Relaxed surfaces of NbMoITe3 (C2/m)

Miller indices refer to the conventional cell with roughly a = 14.8 Å, b = 3.6 Å, c = 13.0 Å, beta = 102.8°. A slab's termination, or an adsorbate's site, needn't be the most stable one. Unless it was free, the lattice is the bulk crystal's, which may come from another functional.

A (100) slab (4 I, 4 Mo, 4 Nb and 12 Te atoms), relaxed in r2SCAN+rVV10:
24
Lattice="3.6117 0 0 0 12.9119 0 0 0 26.1593" pbc="T T F"
Te 0 0.578 7.454
Te 0 6.787 7.531
I 1.806 10.116 7.94
Te 1.806 3.658 8.176
Mo 1.806 1.132 9.421
Nb 1.806 7.468 9.491
Nb 0 11.746 9.57
Mo 0 5.177 9.731
Te 0 2.646 10.962
I 0 9.116 11.05
Te 1.806 12.369 11.556
Te 1.806 5.803 11.676
Te 1.806 2.885 14.484
Te 1.806 9.231 14.603
I 0 12.483 15.109
Te 0 6.042 15.198
Mo 0 3.511 16.428
Nb 0 9.854 16.59
Nb 1.806 1.22 16.669
Mo 1.806 7.556 16.738
Te 1.806 5.03 17.983
I 1.806 11.483 18.22
Te 0 1.901 18.628
Te 0 8.11 18.705

A (40-1) slab (6 I, 6 Mo, 6 Nb and 18 Te atoms), relaxed in r2SCAN+rVV10:
36
Lattice="3.6117 0 0 1.8059 24.7375 0 0 0 28.5354" pbc="T T F"
I 3.612 0.653 7.634
Te 1.806 4.36 7.857
Nb 1.806 2.079 9.321
Te 3.612 7.061 9.439
Te 1.806 10.239 9.748
Mo 3.612 4.284 9.906
I 3.612 13.292 11.105
Te 3.612 1.937 11.374
Mo 1.806 8.055 11.373
Te 1.806 16.646 11.552
Te 1.806 5.277 11.817
Nb 3.612 10.322 11.822
Te 3.612 19.42 13.027
Nb 1.806 14.402 13.127
Te 1.806 22.652 13.324
Te 3.612 8.084 13.415
Mo 3.612 16.657 13.592
I 1.806 11.453 13.794
I 1.806 0.923 14.742
Mo 1.806 20.457 14.944
Te 3.612 4.292 15.12
Te 3.612 14.461 15.211
Nb 3.612 22.712 15.409
Te 1.806 17.694 15.509
Nb 3.612 2.055 16.713
Te 1.806 7.099 16.718
Te 3.612 20.468 16.983
Mo 1.806 4.321 17.162
Te 3.612 10.439 17.161
I 1.806 23.822 17.431
Mo 3.612 8.093 18.629
Te 1.806 2.137 18.787
Te 3.612 5.316 19.096
Nb 1.806 10.297 19.214
Te 1.806 8.017 20.678
I 3.612 11.724 20.902
